Relaxed crystal structures

Sr15Fe2Ti8O35 (C2/c), relaxed in r2SCAN:
{"group": "C2/c", "cell": {"a": 12.296, "b": 20.349, "c": 12.298, "beta": 90.01}, "sites": [["Sr", "4e", 0, 0.0652, 0.25], ["Sr", "4e", 0, 0.2498, 0.25], ["Sr", "4e", 0, 0.4336, 0.25], ["Sr", "8f", 0.0985, 0.2499, 0.947], ["Sr", "8f", 0.0994, 0.0659, 0.9488], ["Sr", "8f", 0.0985, 0.4344, 0.9474], ["Sr", "8f", 0.1971, 0.2498, 0.6516], ["Sr", "8f", 0.1966, 0.4342, 0.6511], ["Sr", "8f", 0.1997, 0.0657, 0.651], ["Fe", "4e", 0, 0.6507, 0.25], ["Fe", "4e", 0, 0.8479, 0.25], ["Ti", "8f", 0.0994, 0.3467, 0.4481], ["Ti", "8f", 0.1017, 0.1517, 0.452], ["Ti", "8f", 0.198, 0.1531, 0.1507], ["Ti", "8f", 0.202, 0.3481, 0.1482], ["O", "4e", 0, 0.5529, 0.25], ["O", "4e", 0, 0.7592, 0.25], ["O", "4e", 0, 0.9421, 0.25], ["O", "8f", 0.0473, 0.3443, 0.6071], ["O", "8f", 0.05, 0.3449, 0.0986], ["O", "8f", 0.0509, 0.1519, 0.5976], ["O", "8f", 0.0516, 0.1535, 0.1018], ["O", "8f", 0.0984, 0.4424, 0.4536], ["O", "8f", 0.0993, 0.2499, 0.4519], ["O", "8f", 0.0996, 0.0559, 0.447], ["O", "8f", 0.1429, 0.3446, 0.7974], ["O", "8f", 0.1486, 0.3459, 0.3017], ["O", "8f", 0.1512, 0.1544, 0.2999], ["O", "8f", 0.1522, 0.1522, 0.8007], ["O", "8f", 0.1973, 0.4434, 0.1503], ["O", "8f", 0.2019, 0.2495, 0.1507], ["O", "8f", 0.2035, 0.0568, 0.1515], ["O", "8f", 0.2483, 0.3463, 0.999], ["O", "8f", 0.2491, 0.3463, 0.5018]]}

Sr3BiCuTi3O12 (R3c), relaxed in r2SCAN:
{"group": "R3c", "cell": {"a": 11.074, "c": 13.556}, "sites": [["Cu", "6a", 0, 0, 0.0097], ["Ti", "18b", 0.509, 0.0142, 0.0065], ["Bi", "6a", 0, 0, 0.2935], ["Sr", "18b", 0.4981, -0.0022, 0.2568], ["O", "18b", 0.7679, 0.0029, 0.2565], ["O", "18b", 0.2675, 0.0018, 0.2553], ["O", "18b", 0.7648, 0.4929, 0.2474], ["O", "18b", 0.2626, 0.4929, 0.2513]]}

Sr5BiCuTi5O18 (P3), relaxed in r2SCAN:
{"group": "P3", "cell": {"a": 5.532, "c": 13.56}, "sites": [["Ti", "1a", 0, 0, 0.005], ["Ti", "1a", 0, 0, 0.5057], ["Cu", "1c", "2/3", "1/3", 0.3261], ["Ti", "1c", "2/3", "1/3", 0.837], ["Ti", "1b", "1/3", "2/3", 0.6702], ["Ti", "1b", "1/3", "2/3", 0.1667], ["Bi", "1a", 0, 0, 0.2776], ["Sr", "1a", 0, 0, 0.7532], ["Sr", "1c", "2/3", "1/3", 0.5811], ["Sr", "1c", "2/3", "1/3", 0.087], ["Sr", "1b", "1/3", "2/3", 0.9173], ["Sr", "1b", "1/3", "2/3", 0.414], ["O", "3d", 0.444, -0.004, 0.2422], ["O", "3d", 0.526, -0.0002, 0.7417], ["O", "3d", 0.1383, 0.3332, 0.5752], ["O", "3d", 0.2019, 0.3375, 0.074], ["O", "3d", 0.8063, 0.6667, 0.9089], ["O", "3d", 0.8774, 0.6795, 0.4038]]}

Ca3BiCuTi3O12 (P1), relaxed in r2SCAN:
{"group": "P1", "cell": {"a": 5.378, "b": 5.483, "c": 7.654, "alpha": 89.81, "beta": 89.85, "gamma": 90.06}, "sites": [["Bi", "1a", 0.986, 0.064, 0.2322], ["Ca", "1a", 0.0035, 0.9555, 0.7518], ["Ca", "1a", 0.5103, 0.5444, 0.2448], ["Ca", "1a", 0.4871, 0.458, 0.7519], ["Cu", "1a", -0.0002, 0.5045, -0.0043], ["Ti", "1a", 0.494, -0.0073, -0.0099], ["Ti", "1a", -0.0061, 0.507, 0.5052], ["Ti", "1a", 0.4906, 0.0016, 0.4998], ["O", "1a", 0.0817, 0.4786, 0.2505], ["O", "1a", 0.9181, 0.52, 0.7449], ["O", "1a", 0.4264, 0.9805, 0.2493], ["O", "1a", 0.5762, 0.026, 0.7477], ["O", "1a", 0.7106, 0.2852, 0.0461], ["O", "1a", 0.2897, 0.713, 0.5413], ["O", "1a", 0.2054, 0.2031, 0.9619], ["O", "1a", 0.7866, 0.7879, 0.4612], ["O", "1a", 0.2967, 0.7132, 0.9553], ["O", "1a", 0.7104, 0.2885, 0.4556], ["O", "1a", 0.7905, 0.7952, 0.0344], ["O", "1a", 0.2119, 0.2114, 0.5415]]}

Ba3Sr2BiCuTi5O18 (P3m1), relaxed in r2SCAN:
{"group": "P3m1", "cell": {"a": 5.608, "c": 13.863}, "sites": [["Ti", "1a", 0, 0, 0.005], ["Ti", "1a", 0, 0, 0.5063], ["Cu", "1c", "2/3", "1/3", 0.3213], ["Ti", "1c", "2/3", "1/3", 0.8374], ["Ti", "1b", "1/3", "2/3", 0.6701], ["Ti", "1b", "1/3", "2/3", 0.1667], ["Bi", "1a", 0, 0, 0.2822], ["Ba", "1a", 0, 0, 0.7493], ["Sr", "1c", "2/3", "1/3", 0.5844], ["Ba", "1c", "2/3", "1/3", 0.0821], ["Sr", "1b", "1/3", "2/3", 0.9183], ["Ba", "1b", "1/3", "2/3", 0.4107], ["O", "3d", 0.497, 0.503, 0.2391], ["O", "3d", 0.4993, 0.5007, 0.7371], ["O", "3d", 0.1651, 0.8349, 0.5723], ["O", "3d", 0.1685, 0.8315, 0.0691], ["O", "3d", 0.8314, 0.1686, 0.9056], ["O", "3d", 0.8408, 0.1592, 0.3987]]}

Ba2Sr3BiCuTi5O18 (P3), relaxed in r2SCAN:
{"group": "P3", "cell": {"a": 5.568, "c": 13.667}, "sites": [["Ti", "1a", 0, 0, 0.01], ["Cu", "1a", 0, 0, 0.5155], ["Ti", "1c", "2/3", "1/3", 0.3357], ["Ti", "1c", "2/3", "1/3", 0.841], ["Ti", "1b", "1/3", "2/3", 0.6737], ["Ti", "1b", "1/3", "2/3", 0.1703], ["Bi", "1a", 0, 0, 0.2939], ["Sr", "1a", 0, 0, 0.7577], ["Ba", "1c", "2/3", "1/3", 0.59], ["Sr", "1c", "2/3", "1/3", 0.0921], ["Ba", "1b", "1/3", "2/3", 0.926], ["Sr", "1b", "1/3", "2/3", 0.4311], ["O", "3d", 0.4546, 0.0013, 0.2626], ["O", "3d", 0.5104, 0.0022, 0.7628], ["O", "3d", 0.1597, 0.3368, 0.5964], ["O", "3d", 0.1935, 0.3361, 0.0973], ["O", "3d", 0.8262, 0.6677, 0.9311], ["O", "3d", 0.8714, 0.6789, 0.4198]]}

Sr3BiCuTi3O12 (Cc), relaxed in r2SCAN:
{"group": "Cc", "cell": {"a": 11.029, "b": 11.057, "c": 7.842, "beta": 89.91}, "sites": [["Cu", "4a", 0.0071, -0.0004, 0.0052], ["Ti", "4a", 0.2524, 0.2437, 0.0102], ["Ti", "4a", 0.2521, 0.758, 0.0094], ["Ti", "4a", 0.5117, 0.0008, 0.0097], ["Bi", "4a", 0.7874, -0.0005, 0.2904], ["Sr", "4a", 0.2539, -0.0012, 0.2537], ["Sr", "4a", 0.0053, 0.2532, 0.2551], ["Sr", "4a", 0.0069, 0.7455, 0.2558], ["O", "4a", 0.9933, 0.9777, 0.2532], ["O", "4a", 0.4949, 0.9905, 0.246], ["O", "4a", 0.2619, 0.2707, 0.2491], ["O", "4a", 0.2499, 0.763, 0.2486], ["O", "4a", 0.121, 0.1362, 0.0232], ["O", "4a", 0.1391, 0.8825, 0.9824], ["O", "4a", 0.8626, 0.1067, 0.0182], ["O", "4a", 0.8836, 0.8706, 0.9671], ["O", "4a", 0.616, 0.1353, 0.0036], ["O", "4a", 0.6353, 0.8838, 0.9823], ["O", "4a", 0.3685, 0.1193, 0.009], ["O", "4a", 0.3861, 0.8632, 0.9894]]}

Sr3BiCuTi3O12 (Cc), relaxed in r2SCAN:
{"group": "Cc", "cell": {"a": 11.086, "b": 11.111, "c": 7.757, "beta": 90.03}, "sites": [["Cu", "4a", 0.0083, -0.0004, 0.0027], ["Ti", "4a", 0.2524, 0.2425, 0.0042], ["Ti", "4a", 0.2523, 0.7576, 0.0016], ["Ti", "4a", 0.5148, 0.0003, 0.0024], ["Bi", "4a", 0.7935, 0.0021, 0.262], ["Sr", "4a", 0.2565, -0.0023, 0.2506], ["Sr", "4a", 0.0054, 0.2559, 0.2516], ["Sr", "4a", 0.0065, 0.7409, 0.2521], ["O", "4a", 0.9923, 0.9683, 0.2523], ["O", "4a", 0.4934, 0.9922, 0.2504], ["O", "4a", 0.2673, 0.2752, 0.251], ["O", "4a", 0.2451, 0.7636, 0.2508], ["O", "4a", 0.1281, 0.1296, 0.0308], ["O", "4a", 0.1348, 0.8769, 0.9733], ["O", "4a", 0.8703, 0.1129, 0.0354], ["O", "4a", 0.879, 0.8773, 0.9624], ["O", "4a", 0.6207, 0.1302, 0.0071], ["O", "4a", 0.6278, 0.8766, 0.9916], ["O", "4a", 0.3735, 0.1254, 0.01], ["O", "4a", 0.3801, 0.8677, 0.9924]]}

Sr2BiCuTi2O9 (Cc), relaxed in r2SCAN:
{"group": "Ia", "cell": {"a": 5.523, "b": 16.515, "c": 7.858, "beta": 90.1}, "sites": [["Cu", "4a", 0.015, 0.2503, 0.004], ["Ti", "4a", 0.4907, 0.4187, 0.0128], ["Ti", "4a", 0.4964, 0.0837, 0.0107], ["Bi", "4a", 0.5673, 0.2484, 0.2926], ["Sr", "4a", 0.007, 0.4128, 0.2556], ["Sr", "4a", 0.0104, 0.0859, 0.2535], ["O", "4a", 0.9725, 0.2387, 0.2512], ["O", "4a", 0.5122, 0.4292, 0.2491], ["O", "4a", 0.5194, 0.0959, 0.2494], ["O", "4a", 0.2341, 0.3438, 0.0103], ["O", "4a", 0.2728, 0.1697, 0.9805], ["O", "4a", 0.7248, 0.3223, 0.0135], ["O", "4a", 0.7645, 0.1641, 0.972], ["O", "4a", 0.284, 0.5083, 0.9834], ["O", "4a", 0.2544, 0.003, 0.0192]]}

Sr13La2Cu2Pd2Ti6O35 (Cm), relaxed in r2SCAN:
{"group": "Im", "cell": {"a": 8.691, "b": 20.364, "c": 8.721, "beta": 89.79}, "sites": [["Cu", "4b", -0.0015, 0.0979, -0.0036], ["Pd", "4b", 0.2007, 0.0977, 0.4003], ["Ti", "4b", 0.8005, 0.0979, 0.5996], ["Ti", "4b", 0.6023, 0.0994, 0.2], ["Ti", "4b", 0.4, 0.0994, 0.8013], ["La", "2a", 0.2904, 0, 0.0961], ["La", "2a", 0.7092, 0, 0.9017], ["Sr", "2a", 0.5017, 0, 0.5001], ["Sr", "2a", 0.9061, 0, 0.2909], ["Sr", "2a", 0.098, 0, 0.7065], ["Sr", "4b", 0.2909, 0.1844, 0.0967], ["Sr", "4b", 0.7065, 0.1845, 0.9034], ["Sr", "4b", 0.4993, 0.1842, 0.5], ["Sr", "4b", 0.906, 0.1828, 0.2938], ["Sr", "4b", 0.0985, 0.1835, 0.7041], ["O", "2a", -0.0029, 0, -0.0072], ["O", "2a", 0.2306, 0, 0.3788], ["O", "2a", 0.7915, 0, 0.6134], ["O", "2a", 0.5857, 0, 0.1891], ["O", "2a", 0.4119, 0, 0.8108], ["O", "4b", -0.0004, 0.197, -0.0003], ["O", "4b", 0.1931, 0.1959, 0.4022], ["O", "4b", 0.8004, 0.1928, 0.597], ["O", "4b", 0.6103, 0.1938, 0.1993], ["O", "4b", 0.3989, 0.194, 0.8013], ["O", "4b", 0.1037, 0.091, 0.196], ["O", "4b", 0.896, 0.0954, 0.8006], ["O", "4b", 0.7963, 0.0923, 0.0969], ["O", "4b", 0.2028, 0.0936, 0.9028], ["O", "4b", 0.4014, 0.1013, 0.2952], ["O", "4b", 0.6016, 0.0969, 0.7023], ["O", "4b", 0.6993, 0.0933, 0.3998], ["O", "4b", 0.3023, 0.0951, 0.6037], ["O", "4b", 0.9986, 0.0913, 0.5012], ["O", "4b", 0.501, 0.0973, -0.0014]]}

Sr15Co2Sc2Ti6O35 (P-1), relaxed in r2SCAN:
{"group": "P-1", "cell": {"a": 8.751, "b": 8.748, "c": 11.869, "alpha": 68.47, "beta": 68.42, "gamma": 90.08}, "sites": [["Co", "2i", 0.8032, 0.703, 0.1918], ["Sc", "2i", -0.0007, 0.0977, 0.1992], ["Ti", "2i", 0.6031, 0.3016, 0.1956], ["Ti", "2i", 0.4017, 0.9009, 0.1955], ["Ti", "2i", 0.2033, 0.5008, 0.1952], ["Sr", "2i", 0.4017, 0.3018, -0.0018], ["Sr", "2i", 0.2031, 0.8975, 0.0002], ["Sr", "1c", 0, 0.5, 0], ["Sr", "2i", 0.2169, 0.1166, 0.3675], ["Sr", "2i", 0.0147, 0.7132, 0.3672], ["Sr", "2i", 0.4192, 0.5183, 0.3655], ["Sr", "2i", 0.6168, 0.9133, 0.3673], ["Sr", "2i", 0.8153, 0.3194, 0.3662], ["O", "2i", 0.8902, 0.7892, 0.0166], ["O", "2i", 0.697, 0.3997, 0.0001], ["O", "1d", 0.5, 0, 0], ["O", "2i", 0.7099, 0.61, 0.3767], ["O", "2i", 0.8975, -0.0026, 0.397], ["O", "2i", 0.5066, 0.2129, 0.3874], ["O", "2i", 0.3133, 0.8003, 0.3876], ["O", "2i", 0.1053, 0.4126, 0.3874], ["O", "2i", 0.8987, 0.8921, 0.1902], ["O", "2i", 0.704, 0.5096, 0.1922], ["O", "2i", 0.6111, 0.8002, 0.1914], ["O", "2i", 0.9977, 0.607, 0.1919], ["O", "2i", 0.2127, 0.9985, 0.1918], ["O", "2i", 0.1067, 0.3103, 0.191], ["O", "2i", 0.7991, 0.21, 0.1884], ["O", "2i", 0.4013, 0.4066, 0.1934], ["O", "2i", 0.5045, 0.1046, 0.1943], ["O", "2i", 0.307, 0.7049, 0.1909]]}

Sr15Co2Sc2Ti6O35 (P1), relaxed in r2SCAN:
{"group": "P1", "cell": {"a": 8.748, "b": 8.713, "c": 11.908, "alpha": 68.71, "beta": 68.6, "gamma": 90.38}, "sites": [["Co", "1a", 0.9033, 0.903, 0.1935], ["Co", "1a", 0.5018, 0.1026, 0.1921], ["Sc", "1a", 0.105, 0.3009, 0.1957], ["Sc", "1a", 0.6997, 0.4993, 0.1965], ["Ti", "1a", 0.3046, 0.7036, 0.196], ["Ti", "1a", 0.0982, 0.098, 0.8039], ["Ti", "1a", 0.705, 0.305, 0.7915], ["Ti", "1a", 0.2962, 0.497, 0.8067], ["Ti", "1a", 0.8972, 0.6963, 0.8075], ["Ti", "1a", 0.4976, 0.8969, 0.8057], ["Sr", "1a", 0.5017, 0.4995, -0.0011], ["Sr", "1a", 0.2999, 0.0965, -0.0004], ["Sr", "1a", 0.7003, 0.9049, 0.0023], ["Sr", "1a", 0.8959, 0.2928, 0.003], ["Sr", "1a", 0.1003, 0.7037, 0.0012], ["Sr", "1a", 0.1146, 0.9132, 0.3683], ["Sr", "1a", 0.5204, 0.7224, 0.3661], ["Sr", "1a", 0.3157, 0.3139, 0.369], ["Sr", "1a", 0.7152, 0.113, 0.3653], ["Sr", "1a", 0.9168, 0.5199, 0.3656], ["Sr", "1a", 0.8859, 0.0785, 0.6317], ["Sr", "1a", 0.4809, 0.2839, 0.6314], ["Sr", "1a", 0.6836, 0.6902, 0.6292], ["Sr", "1a", 0.2852, 0.8826, 0.6313], ["Sr", "1a", 0.0893, 0.4892, 0.63], ["O", "1a", 0.9987, 0.9997, 0.0019], ["O", "1a", 0.5936, 0.1884, 0.0161], ["O", "1a", 0.2109, 0.3935, 0.9925], ["O", "1a", 0.8005, 0.6086, 0.9928], ["O", "1a", 0.3992, 0.8097, -0.0014], ["O", "1a", 0.8081, 0.8079, 0.3833], ["O", "1a", 0.4141, 0.0087, 0.3777], ["O", "1a", 0.0094, 0.191, 0.397], ["O", "1a", 0.5988, 0.4091, 0.3973], ["O", "1a", 0.2026, 0.6131, 0.387], ["O", "1a", 0.1908, 0.1921, 0.6144], ["O", "1a", 0.8004, 0.3969, 0.6107], ["O", "1a", 0.3973, 0.6008, 0.6116], ["O", "1a", 0.9936, 0.7882, 0.6126], ["O", "1a", 0.589, 0.9922, 0.6127], ["O", "1a", 0.9956, 0.0851, 0.1912], ["O", "1a", 0.8132, 0.7227, 0.1905], ["O", "1a", 0.706, 0.0034, 0.1916], ["O", "1a", 0.0955, 0.809, 0.191], ["O", "1a", 0.3172, 0.1934, 0.1933], ["O", "1a", 0.5947, 0.2922, 0.1935], ["O", "1a", 0.4038, 0.9111, 0.1939], ["O", "1a", 0.4977, 0.6163, 0.1914], ["O", "1a", 0.2097, 0.5132, 0.191], ["O", "1a", 0.9057, 0.402, 0.1916], ["O", "1a", 0.1981, 0.2981, 0.8033], ["O", "1a", 0.9978, 0.8973, 0.8053], ["O", "1a", 0.8934, 0.1955, 0.8106], ["O", "1a", 0.2946, 0.9967, 0.8072], ["O", "1a", 0.5031, 0.3977, 0.8046], ["O", "1a", 0.7944, 0.491, 0.8118], ["O", "1a", 0.5979, 0.0994, 0.8069], ["O", "1a", 0.6953, 0.7969, 0.8046], ["O", "1a", 0.3949, 0.6961, 0.8108], ["O", "1a", 0.0979, 0.5965, 0.8078]]}
